Relaxed surfaces of Mg8InBi6 (R-3)

Miller indices refer to the conventional cell with roughly a = 8.3 Å, c = 22.4 Å. A slab's termination, or an adsorbate's site, needn't be the most stable one. Unless it was free, the lattice is the bulk crystal's, which may come from another functional.

A (0001) slab (6 Bi, 1 In and 8 Mg atoms), relaxed in RPBE with the first 12 atoms held:
15
Lattice="8.3261 0 0 -4.163 7.2106 0 0 0 21.952" pbc="T T F"
Bi -1.404 2.55 8.935
Bi 2.657 4.72 8.935
Bi -1.253 7.152 8.935
Mg 5.685 0.062 10.054
Mg 1.374 2.256 10.054
Mg 5.43 4.892 10.054
Mg -1.374 2.551 11.989
Mg 2.641 4.745 11.989
Mg -1.266 7.125 11.989
Bi 5.669 0.088 13.108
Bi 1.404 2.258 13.108
Bi 5.416 4.866 13.108
In 0 0 7.231
Mg 4.163 2.404 8.354
Mg 4.163 2.404 13.587

A (0001) slab (6 Bi, 1 In and 8 Mg atoms), relaxed in RPBE with the first 8 atoms held:
15
Lattice="8.3261 0 0 -4.163 7.2106 0 0 0 21.952" pbc="T T F"
In 0 0 5.981
Mg 4.163 2.404 7.104
Bi -1.404 2.55 7.685
Bi 2.657 4.72 7.685
Bi -1.253 7.152 7.685
Mg 5.685 0.062 8.804
Mg 1.374 2.256 8.804
Mg 5.43 4.892 8.804
Mg -1.421 2.5 10.708
Mg 2.709 4.73 10.708
Mg -1.288 7.191 10.708
Bi 1.288 2.32 11.905
Bi -2.798 4.935 11.905
Bi 1.51 7.166 11.905
Mg 4.163 2.404 12.266

A (0001) slab (6 Bi, 1 In and 8 Mg atoms), relaxed in RPBE with the first 7 atoms held:
15
Lattice="8.3261 0 0 -4.163 7.2106 0 0 0 21.952" pbc="T T F"
Mg 4.163 2.404 7.115
Bi 5.669 0.088 7.594
Bi 1.404 2.258 7.594
Bi 5.416 4.866 7.594
Mg -1.374 2.551 8.713
Mg 2.641 4.745 8.713
Mg -1.266 7.125 8.713
Mg 5.739 0.131 10.571
Mg 1.407 2.175 10.571
Mg 5.343 4.905 10.571
Bi -1.29 2.61 11.861
Bi 2.547 4.788 11.861
Bi -1.257 7.022 11.861
Mg 4.163 2.404 12.18
In 0 0 13.411

A (0001) slab with O added as an adsorbate (6 Bi, 1 In, 8 Mg and 1 O atoms), relaxed in RPBE with the first 8 atoms held:
16
Lattice="8.3261 0 0 -4.163 7.2106 0 0 0 21.952" pbc="T T F"
In 0 0 5.981
Mg 4.163 2.404 7.104
Bi -1.404 2.55 7.685
Bi 2.657 4.72 7.685
Bi -1.253 7.152 7.685
Mg 5.685 0.062 8.804
Mg 1.374 2.256 8.804
Mg 5.43 4.892 8.804
O -2.001 4.896 10.628
Mg -1.449 2.935 10.724
Mg 2.295 4.615 10.732
Mg -1.176 6.754 10.716
Bi 1.085 1.944 11.85
Bi 5.752 0.116 11.88
Mg 3.893 2.294 12.299
Bi 4.761 5.148 12.37

A (0001) slab with CO added as an adsorbate (6 Bi, 1 C, 1 In, 8 Mg and 1 O atoms), relaxed in RPBE with the first 7 atoms held:
17
Lattice="8.3261 0 0 -4.163 7.2106 0 0 0 21.952" pbc="T T F"
Mg 4.163 2.404 7.115
Bi 5.669 0.088 7.594
Bi 1.404 2.258 7.594
Bi 5.416 4.866 7.594
Mg -1.374 2.551 8.713
Mg 2.641 4.745 8.713
Mg -1.266 7.125 8.713
Mg 5.726 0.161 10.569
Mg 1.442 2.17 10.569
Mg 5.32 4.878 10.569
Bi -1.275 2.622 11.85
Bi 2.53 4.796 11.856
Bi -1.257 7.002 11.853
Mg 4.159 2.397 12.338
In 0.002 0.006 13.338
C 4.329 2.622 14.618
O 4.457 2.803 15.739

A (0001) slab with CO added as an adsorbate (6 Bi, 1 C, 1 In, 8 Mg and 1 O atoms), relaxed in RPBE with the first 8 atoms held:
17
Lattice="8.3261 0 0 -4.163 7.2106 0 0 0 21.952" pbc="T T F"
In 0 0 5.981
Mg 4.163 2.404 7.104
Bi -1.404 2.55 7.685
Bi 2.657 4.72 7.685
Bi -1.253 7.152 7.685
Mg 5.685 0.062 8.804
Mg 1.374 2.256 8.804
Mg 5.43 4.892 8.804
Mg 2.881 0.007 10.71
Mg 6.876 2.493 10.709
Mg 2.722 4.709 10.71
Bi 1.272 2.321 11.891
Bi -2.792 4.946 11.888
Bi 1.512 7.153 11.889
Mg 4.157 2.4 12.399
C 4.405 2.557 14.698
O 4.593 2.675 15.817

A (0001) slab with Cl added as an adsorbate (24 Bi, 1 Cl, 4 In and 32 Mg atoms), relaxed in r2SCAN with the first 33 atoms held:
61
Lattice="8.155 0 0 0 14.1249 0 0 0 29.3823" pbc="T T F"
In 0.007 14.118 5.94
Mg 4.069 2.366 7.138
Mg 0.013 9.407 7.147
Bi 6.832 2.426 7.643
Bi 2.662 4.711 7.626
Bi 6.837 7.006 7.618
Bi 2.754 9.473 7.636
Bi 6.71 11.764 7.653
Bi 2.765 14.058 7.665
Mg 5.384 4.815 8.709
Mg 1.432 7.058 8.702
Mg 5.382 9.302 8.71
Mg 5.518 0.01 8.765
Mg 1.347 2.334 8.756
Mg 1.338 11.794 8.756
Mg 6.757 2.405 10.634
Mg 2.701 4.643 10.593
Mg 6.902 7.071 10.576
Mg 2.675 9.477 10.592
Mg 6.769 11.705 10.634
Mg 2.762 0.015 10.652
Bi 5.429 4.768 11.742
Bi 5.41 9.358 11.742
Bi 1.319 2.323 11.778
Bi 1.439 7.056 11.757
Bi 1.331 11.821 11.776
Bi 5.481 14.116 11.764
Mg 4.074 2.363 13.432
In 8.152 4.769 13.424
Mg 4.076 7.071 13.446
Mg 0.002 9.408 13.436
In 4.08 11.71 13.459
Mg 0.004 14.116 13.451
Bi 6.769 2.388 15.1
Bi 2.764 4.672 15.097
Bi 6.832 7.116 15.147
Bi 2.649 9.413 15.132
Bi 6.787 11.732 15.133
Bi 2.738 14.113 15.075
Mg 1.349 2.343 16.206
Mg 5.446 14.105 16.221
Mg 5.469 4.77 16.273
Mg 1.412 7 16.311
Mg 5.347 9.416 16.316
Mg 1.355 11.798 16.307
Mg 6.79 2.316 18.13
Mg 2.756 4.647 18.143
Mg 2.707 14.093 18.131
Mg 6.857 7.154 18.183
Mg 2.659 9.445 18.213
Mg 6.832 11.748 18.183
Bi 1.35 2.35 19.145
Bi 5.536 4.689 19.242
Bi 1.364 11.776 19.247
Bi 5.411 14.096 19.163
Bi 1.338 6.996 19.264
Bi 5.428 9.48 19.266
Mg 4.091 7.066 19.765
Mg 8.137 14.112 20.383
In 4.055 2.253 21.012
Cl 8.021 0.419 22.559

A (0001) slab (24 Bi, 4 In and 32 Mg atoms), relaxed in r2SCAN with the first 33 atoms held:
60
Lattice="8.155 0 0 0 14.1249 0 0 0 29.3823" pbc="T T F"
In 0.007 14.118 5.94
Mg 4.069 2.366 7.138
Mg 0.013 9.407 7.147
Bi 6.832 2.426 7.643
Bi 2.662 4.711 7.626
Bi 6.837 7.006 7.618
Bi 2.754 9.473 7.636
Bi 6.71 11.764 7.653
Bi 2.765 14.058 7.665
Mg 5.384 4.815 8.709
Mg 1.432 7.058 8.702
Mg 5.382 9.302 8.71
Mg 5.518 0.01 8.765
Mg 1.347 2.334 8.756
Mg 1.338 11.794 8.756
Mg 6.757 2.405 10.634
Mg 2.701 4.643 10.593
Mg 6.902 7.071 10.576
Mg 2.675 9.477 10.592
Mg 6.769 11.705 10.634
Mg 2.762 0.015 10.652
Bi 5.429 4.768 11.742
Bi 5.41 9.358 11.742
Bi 1.319 2.323 11.778
Bi 1.439 7.056 11.757
Bi 1.331 11.821 11.776
Bi 5.481 14.116 11.764
Mg 4.074 2.363 13.432
In 8.152 4.769 13.424
Mg 4.076 7.071 13.446
Mg 0.002 9.408 13.436
In 4.08 11.71 13.459
Mg 0.004 14.116 13.451
Bi 2.759 0.022 15.106
Bi 6.755 2.367 15.119
Bi 2.752 4.65 15.112
Bi 6.821 7.121 15.142
Bi 2.635 9.416 15.125
Bi 6.808 11.715 15.145
Mg 1.319 2.333 16.228
Mg 5.479 14.076 16.244
Mg 5.463 4.774 16.253
Mg 1.4 6.993 16.291
Mg 5.329 9.413 16.302
Mg 1.375 11.828 16.291
Mg 2.735 0.01 18.126
Mg 6.719 2.346 18.119
Mg 2.746 4.678 18.129
Mg 6.849 7.181 18.173
Mg 2.643 9.412 18.177
Mg 6.853 11.661 18.174
Bi 1.317 2.412 19.215
Bi 5.527 4.717 19.238
Bi 1.322 6.996 19.249
Bi 5.404 14.054 19.237
Bi 5.392 9.473 19.264
Bi 1.419 11.76 19.26
Mg 4.064 7.071 19.743
Mg 0.01 14.106 19.745
In 4.073 2.362 20.943

A (0001) slab (24 Bi, 4 In and 32 Mg atoms), relaxed in r2SCAN+rVV10:
60
Lattice="8.1184 0 0 0 14.0615 0 0 0 29.3082" pbc="T T F"
In 0.006 14.054 7.193
Mg 4.051 2.356 8.345
Mg 0.011 9.365 8.352
Bi 6.814 6.961 8.846
Bi 6.807 2.432 8.876
Bi 2.636 4.691 8.855
Bi 2.749 9.444 8.86
Bi 6.66 11.709 8.882
Bi 2.763 13.982 8.893
Mg 5.346 4.796 9.949
Mg 1.434 7.039 9.934
Mg 5.363 9.247 9.945
Mg 5.501 0.022 10.002
Mg 1.346 2.311 9.99
Mg 1.315 11.743 9.986
Mg 2.68 4.62 11.818
Mg 6.879 7.033 11.801
Mg 2.666 9.444 11.812
Mg 2.755 0.009 11.875
Mg 6.726 2.404 11.862
Mg 6.729 11.649 11.857
Bi 1.314 2.308 13.006
Bi 5.398 4.752 12.974
Bi 1.439 7.03 12.984
Bi 5.384 9.308 12.97
Bi 1.319 11.769 13.001
Bi 5.46 14.055 12.994
Mg 4.059 2.355 14.629
In 8.117 4.748 14.639
Mg 8.117 9.364 14.631
Mg 4.06 7.041 14.677
In 4.061 11.657 14.67
Mg 0 14.05 14.679
Bi 2.745 0.036 16.302
Bi 6.717 2.35 16.314
Bi 2.74 4.636 16.307
Bi 6.793 7.097 16.338
Bi 2.62 9.375 16.324
Bi 6.779 11.653 16.334
Mg 1.304 2.335 17.433
Mg 5.451 14.001 17.447
Mg 5.449 4.756 17.451
Mg 1.393 6.961 17.496
Mg 5.299 9.372 17.507
Mg 1.379 11.785 17.49
Mg 2.713 0.033 19.319
Mg 6.676 2.322 19.306
Mg 2.744 4.662 19.323
Mg 6.814 7.158 19.363
Mg 2.625 9.366 19.374
Mg 6.832 11.609 19.359
Bi 1.297 2.423 20.415
Bi 5.518 4.696 20.427
Bi 1.31 6.961 20.448
Bi 5.37 13.973 20.433
Bi 5.364 9.444 20.462
Bi 1.423 11.715 20.453
Mg 4.048 7.04 20.956
Mg 0.008 14.049 20.963
In 4.054 2.351 22.116

A (11-23) slab (18 Bi, 3 In and 24 Mg atoms), relaxed in r2SCAN+rVV10 with the first 15 atoms held:
45
Lattice="8.7799 0 0 3.7534 13.5513 0 0 0 23.8254" pbc="T T F"
Mg 9.891 4.658 10.847
Mg 11.129 9.012 10.792
Mg 8.554 0.025 10.941
Bi 7.743 2.783 11.464
Bi 10.178 11.674 11.513
Bi 8.911 7.292 11.608
In 5.027 1.04 11.913
Mg 6.308 5.548 11.93
Mg 7.499 10.082 11.896
Bi 4.896 8.338 12.218
Bi 3.629 3.956 12.312
Bi 6.063 12.847 12.361
Mg 1.499 2.054 12.884
Mg 2.678 6.618 13.034
Mg 3.915 10.972 12.979
Mg 3.504 6.31 7.636
Mg 4.865 10.936 7.555
Mg 2.262 1.73 7.754
Bi 2.743 9.049 7.84
Bi 1.39 4.406 7.877
Bi 0.017 0.007 7.968
In 8.702 7.333 8.415
Mg 7.592 2.897 8.58
Bi 7.441 10.259 8.632
Mg 10.119 11.696 8.619
Bi 6.077 5.54 8.688
Bi 4.933 1.026 8.842
Mg 5.345 8.318 9.345
Mg 3.953 3.746 9.445
Mg 6.426 12.787 9.53
Mg 7.381 2.843 14.295
Mg 9.853 11.885 14.381
Mg 8.462 7.312 14.48
Bi 5.12 1.053 14.984
Bi 7.729 10.091 15.137
Mg 3.687 3.935 15.207
Bi 6.366 5.371 15.193
Mg 6.215 12.734 15.246
In 5.104 8.298 15.41
Bi 1.256 2.072 15.858
Bi 3.637 11.225 15.948
Bi 2.283 6.581 15.986
Mg 7.791 0.349 16.071
Mg 10.302 9.32 16.189
Mg 8.941 4.694 16.27

A (11-26) slab (24 Bi, 4 In and 32 Mg atoms), relaxed in r2SCAN+rVV10 with the first 15 atoms held:
60
Lattice="11.958 0 0 -5.5116 12.9363 0 0 0 25.4697" pbc="T T F"
Bi -1.055 7.295 12.425
Bi -2.77 11.522 12.352
Bi 0.805 2.823 12.462
Mg -1.629 4.44 12.466
Mg -5.324 12.909 12.538
Mg -3.592 8.727 12.581
Mg 3.685 1.57 12.709
In 1.87 5.891 12.735
Mg 0.054 10.213 12.761
Mg 7.331 3.056 12.889
Mg 3.551 11.81 12.931
Bi 4.795 4.488 13.045
Mg 5.368 7.343 13.004
Bi 2.934 8.96 13.008
Bi 6.509 0.261 13.118
In 7.403 8.351 7.235
Bi -1.539 6.959 7.442
Bi 0.26 2.709 7.454
Mg 0.981 5.48 7.549
Bi -3.309 11.281 7.477
Mg -0.996 9.723 7.808
Mg 2.485 1.093 7.957
Mg 9.956 4.238 7.989
Bi 2.945 6.391 9.387
Bi 4.517 2.038 9.741
Bi 0.991 10.425 9.714
Mg -1.44 12.063 9.807
Mg 2.007 3.628 9.908
Mg 0.319 7.578 9.878
Mg 7.364 10.775 10.039
Mg 11.032 2.036 10.123
Mg 9.133 6.559 10.147
In 7.339 0.479 10.157
Bi 8.352 3.628 10.213
Mg 5.471 4.94 10.24
Mg 3.747 9.264 10.228
Bi 6.546 7.909 10.349
Bi 4.756 12.161 10.261
Bi 9.146 3.858 15.089
Mg -0.029 2.558 15.245
Mg -1.805 6.77 15.213
Bi 7.299 8.176 15.222
Bi 5.459 12.563 15.207
In -3.586 11.346 15.31
Mg 6.599 5.185 15.382
Mg 4.643 9.775 15.354
Mg 8.326 1.051 15.504
Mg 3.444 4.228 15.628
Mg 1.727 8.203 15.584
Bi 2.76 1.373 15.718
Bi -0.86 9.689 15.701
Mg -0.304 12.625 15.703
Bi 0.808 5.44 15.964
Mg 5.659 7.517 17.431
Mg 4.821 2.069 17.62
Mg 1.119 10.658 17.583
Mg 2.752 6.295 17.891
Bi 7.046 0.443 17.981
Bi 5.245 4.822 18.018
Bi 3.428 9.099 17.985
